Relaxed crystal structures

Rh2CuTe (Fm-3m), relaxed in r2SCAN+rVV10:
{"group": "Fm-3m", "cell": {"a": 6.197}, "sites": [["Te", "4a", 0, 0, 0], ["Cu", "4b", 0.5, 0.5, 0.5], ["Rh", "8c", 0.25, 0.25, 0.25]]}

CuMo3Te4 (P-1), relaxed in r2SCAN+rVV10:
{"group": "P-1", "cell": {"a": 7.193, "b": 7.209, "c": 7.225, "alpha": 97.42, "beta": 91.43, "gamma": 96.09}, "sites": [["Mo", "2i", 0.2481, 0.4123, 0.5465], ["Mo", "2i", 0.5439, 0.2488, 0.4051], ["Mo", "2i", 0.4178, 0.5333, 0.2537], ["Te", "2i", 0.3683, 0.1264, 0.7186], ["Te", "2i", 0.7396, 0.3877, 0.1017], ["Te", "2i", 0.1278, 0.7197, 0.394], ["Te", "2i", 0.2086, 0.1821, 0.2054], ["Cu", "2i", 0.1376, 0.9347, 0.9112]]}

Y4CuTe4 (P-43m), relaxed in r2SCAN+rVV10:
{"group": "P-43m", "cell": {"a": 6.227}, "sites": [["Cu", "1a", 0, 0, 0], ["Y", "4e", 0.2684, 0.2684, 0.2684], ["Te", "4e", 0.7559, 0.7559, 0.7559]]}

Y4CuTe3 (Pm-3m), relaxed in r2SCAN+rVV10:
{"group": "Pm-3m", "cell": {"a": 6.062}, "sites": [["Cu", "1a", 0, 0, 0], ["Y", "1b", 0.5, 0.5, 0.5], ["Y", "3d", 0.5, 0, 0], ["Te", "3c", 0, 0.5, 0.5]]}

Cu4Ga3IrTe8 (P-4), relaxed in r2SCAN:
{"group": "P-4", "cell": {"a": 6.043, "c": 11.755}, "sites": [["Cu", "1a", 0, 0, 0], ["Ir", "1b", 0, 0, 0.5], ["Ga", "1c", 0.5, 0.5, 0], ["Cu", "1d", 0.5, 0.5, 0.5], ["Cu", "2g", 0, 0.5, 0.2519], ["Ga", "2g", 0, 0.5, 0.7415], ["Te", "4h", 0.2393, 0.2492, 0.1274], ["Te", "4h", 0.7386, 0.7579, 0.6165]]}

Cu4Ga3OsTe8 (P-4), relaxed in r2SCAN:
{"group": "P-4", "cell": {"a": 6.02, "c": 11.866}, "sites": [["Cu", "1a", 0, 0, 0], ["Os", "1b", 0, 0, 0.5], ["Ga", "1c", 0.5, 0.5, 0], ["Cu", "1d", 0.5, 0.5, 0.5], ["Cu", "2g", 0, 0.5, 0.2516], ["Ga", "2g", 0, 0.5, 0.7447], ["Te", "4h", 0.2385, 0.2502, 0.1266], ["Te", "4h", 0.7411, 0.7581, 0.618]]}

Cu6Al5IrTe12 (I-4), relaxed in r2SCAN+rVV10:
{"group": "I-4", "cell": {"a": 6.024, "c": 35.31}, "sites": [["Ir", "2a", 0, 0, 0], ["Al", "4e", 0, 0, 0.3348], ["Al", "4f", 0, 0.5, 0.0799], ["Al", "2d", 0, 0.5, 0.75], ["Cu", "2b", 0, 0, 0.5], ["Cu", "4e", 0, 0, 0.166], ["Cu", "2c", 0, 0.5, 0.25], ["Cu", "4f", 0, 0.5, 0.5822], ["Te", "8g", 0.2621, 0.2437, 0.039], ["Te", "8g", 0.2589, 0.2522, 0.3766], ["Te", "8g", 0.2587, 0.2493, 0.7078]]}

Cu3PtAl4Te8 (P-4), relaxed in r2SCAN+rVV10:
{"group": "P-4", "cell": {"a": 5.997, "c": 12.101}, "sites": [["Pt", "1a", 0, 0, 0], ["Al", "1b", 0, 0, 0.5], ["Al", "1c", 0.5, 0.5, 0], ["Cu", "1d", 0.5, 0.5, 0.5], ["Cu", "2g", 0, 0.5, 0.254], ["Al", "2g", 0, 0.5, 0.7506], ["Te", "4h", 0.2396, 0.2556, 0.1281], ["Te", "4h", 0.7417, 0.7491, 0.624]]}

Cu2Ni8Te9 (P4), relaxed in r2SCAN:
{"group": "P4", "cell": {"a": 8.258, "c": 6.295}, "sites": [["Ni", "4d", 0.2058, 0.9008, 0.473], ["Ni", "4d", 0.4041, 0.2889, 0.5], ["Cu", "2c", 0, 0.5, 0.4961], ["Te", "4d", 0.3805, 0.7967, 0.7697], ["Te", "4d", 0.2949, 0.1058, 0.2118], ["Te", "1b", 0.5, 0.5, 0.2443]]}

Cu4Ir8Te15 (P3m1), relaxed in r2SCAN+rVV10:
{"group": "P3m1", "cell": {"a": 8.158, "c": 10.716}, "sites": [["Cu", "1a", 0, 0, 0.5], ["Cu", "3d", 0.5067, 0.4933, 0.4939], ["Ir", "1a", 0, 0, 0.2441], ["Ir", "3d", 0.4999, 0.5001, 0.2442], ["Ir", "1a", 0, 0, 0.7514], ["Ir", "3d", 0.4924, 0.5076, 0.7424], ["Te", "1b", "1/3", "2/3", 0.1239], ["Te", "3d", 0.8333, 0.1667, 0.1216], ["Te", "1c", "2/3", "1/3", 0.3591], ["Te", "3d", 0.166, 0.834, 0.3634], ["Te", "1b", "1/3", "2/3", 0.6294], ["Te", "3d", 0.8312, 0.1688, 0.6407], ["Te", "3d", 0.1684, 0.8316, 0.8726]]}

Cu8Ir4Te7I8 (P3m1), relaxed in r2SCAN:
{"group": "P3m1", "cell": {"a": 8.09, "c": 13.489}, "sites": [["Ir", "1a", 0, 0, 0.202], ["Ir", "3d", 0.4887, 0.5113, 0.1881], ["Te", "1b", "1/3", "2/3", 0.0924], ["Te", "3d", 0.833, 0.167, 0.1101], ["Te", "3d", 0.1699, 0.8301, 0.2971], ["I", "1b", "1/3", "2/3", 0.5623], ["I", "3d", 0.8333, 0.1667, 0.5616], ["Cu", "1c", "2/3", "1/3", 0.6569], ["Cu", "3d", 0.1669, 0.8331, 0.6561], ["Cu", "1b", "1/3", "2/3", 0.7539], ["Cu", "3d", 0.8327, 0.1673, 0.7529], ["I", "1c", "2/3", "1/3", 0.8494], ["I", "3d", 0.166, 0.834, 0.8483]]}

Cu8Pt3IrTe7I8 (Cm), relaxed in r2SCAN:
{"group": "Cm", "cell": {"a": 13.972, "b": 8.086, "c": 13.639, "beta": 89.91}, "sites": [["Pt", "2a", 0, 0, 0.2], ["Ir", "2a", 0.4901, 0, 0.1893], ["Pt", "4b", 0.7527, 0.7399, 0.1945], ["Te", "2a", 0.3372, 0, 0.0955], ["Te", "2a", 0.8307, 0, 0.1039], ["Te", "4b", 0.5836, 0.2465, 0.1017], ["Te", "2a", 0.1677, 0, 0.2975], ["Te", "4b", 0.9168, 0.2553, 0.2969], ["I", "2a", 0.3341, 0, 0.5572], ["I", "2a", 0.8341, 0, 0.5575], ["I", "4b", 0.584, 0.25, 0.5572], ["Cu", "2a", 0.667, 0, 0.6515], ["Cu", "2a", 0.1672, 0, 0.651], ["Cu", "4b", 0.917, 0.2503, 0.6513], ["Cu", "2a", 0.3337, 0, 0.7467], ["Cu", "2a", 0.8332, 0, 0.7471], ["Cu", "4b", 0.5839, 0.2493, 0.7468], ["I", "2a", 0.6666, 0, 0.8413], ["I", "2a", 0.1665, 0, 0.8409], ["I", "4b", 0.9168, 0.2498, 0.8413]]}

Cu4Pt5IrTe11I4 (C2/m), relaxed in r2SCAN+rVV10:
{"group": "C2/m", "cell": {"a": 13.877, "b": 8.029, "c": 23.787, "beta": 89.78}, "sites": [["Pt", "2a", 0, 0, 0], ["Pt", "2b", 0, 0.5, 0], ["Pt", "4e", 0.25, 0.25, 0], ["Te", "4i", 0.6663, 0, 0.0585], ["Te", "4i", 0.165, 0, 0.057], ["Te", "8j", 0.9156, 0.2523, 0.058], ["Pt", "4i", 0.0009, 0, 0.2254], ["Ir", "4i", 0.4936, 0, 0.2211], ["Pt", "8j", 0.7532, 0.7416, 0.2229], ["Te", "4i", 0.3414, 0, 0.1642], ["Te", "4i", 0.8314, 0, 0.1718], ["Te", "8j", 0.5853, 0.2445, 0.1709], ["Te", "4i", 0.1687, 0, 0.2823], ["Te", "8j", 0.9173, 0.255, 0.2822], ["I", "4i", 0.3339, 0, 0.4188], ["I", "4i", 0.8338, 0, 0.4183], ["I", "8j", 0.5841, 0.2497, 0.4184], ["Cu", "4i", 0.6669, 0, 0.4728], ["Cu", "4i", 0.1664, 0, 0.473], ["Cu", "8j", 0.9169, 0.2495, 0.4729]]}

Cu4NiPt4IrTe11I4 (C2/m), relaxed in r2SCAN+rVV10:
{"group": "C2/m", "cell": {"a": 13.783, "b": 7.965, "c": 23.865, "beta": 89.84}, "sites": [["Pt", "2a", 0, 0, 0], ["Pt", "2b", 0, 0.5, 0], ["Pt", "4e", 0.25, 0.25, 0], ["Te", "4i", 0.6663, 0, 0.0594], ["Te", "4i", 0.1654, 0, 0.0574], ["Te", "8j", 0.9157, 0.2519, 0.0583], ["Ni", "4i", 0.0004, 0, 0.2269], ["Ir", "4i", 0.4939, 0, 0.2222], ["Pt", "8j", 0.7524, 0.7422, 0.2242], ["Te", "4i", 0.3401, 0, 0.1657], ["Te", "4i", 0.8366, 0, 0.1748], ["Te", "8j", 0.5823, 0.2521, 0.1734], ["Te", "4i", 0.1628, 0, 0.2822], ["Te", "8j", 0.9193, 0.2481, 0.282], ["I", "4i", 0.3337, 0, 0.4176], ["I", "4i", 0.8332, 0, 0.4185], ["I", "8j", 0.5841, 0.249, 0.4186], ["Cu", "4i", 0.6669, 0, 0.4742], ["Cu", "4i", 0.1667, 0, 0.473], ["Cu", "8j", 0.9167, 0.2501, 0.473]]}

Cu4NiPt4IrTe11I4 (C2/m), relaxed in r2SCAN+rVV10:
{"group": "C2/m", "cell": {"a": 13.812, "b": 7.963, "c": 22.2, "beta": 89.99}, "sites": [["Pt", "2a", 0, 0, 0], ["Pt", "2b", 0, 0.5, 0], ["Pt", "4e", 0.25, 0.25, 0], ["Te", "4i", 0.6663, 0, 0.0633], ["Te", "4i", 0.1663, 0, 0.0619], ["Te", "8j", 0.9166, 0.2502, 0.0623], ["Ni", "4i", 0.0017, 0, 0.2435], ["Ir", "4i", 0.4998, 0, 0.2402], ["Pt", "8j", 0.7524, 0.7476, 0.2402], ["Te", "4i", 0.3377, 0, 0.1824], ["Te", "4i", 0.8423, 0, 0.1822], ["Te", "8j", 0.5804, 0.2561, 0.1815], ["Te", "4i", 0.1674, 0, 0.3031], ["Te", "8j", 0.9189, 0.2527, 0.3034], ["I", "4i", 0.6652, 0, 0.3055], ["I", "4i", 0.8303, 0, 0.4347], ["I", "8j", 0.5835, 0.246, 0.4322], ["Cu", "4i", 0.666, 0, 0.4926], ["Cu", "4i", 0.2289, 0, 0.4175], ["Cu", "8j", 0.8861, 0.3421, 0.4174]]}
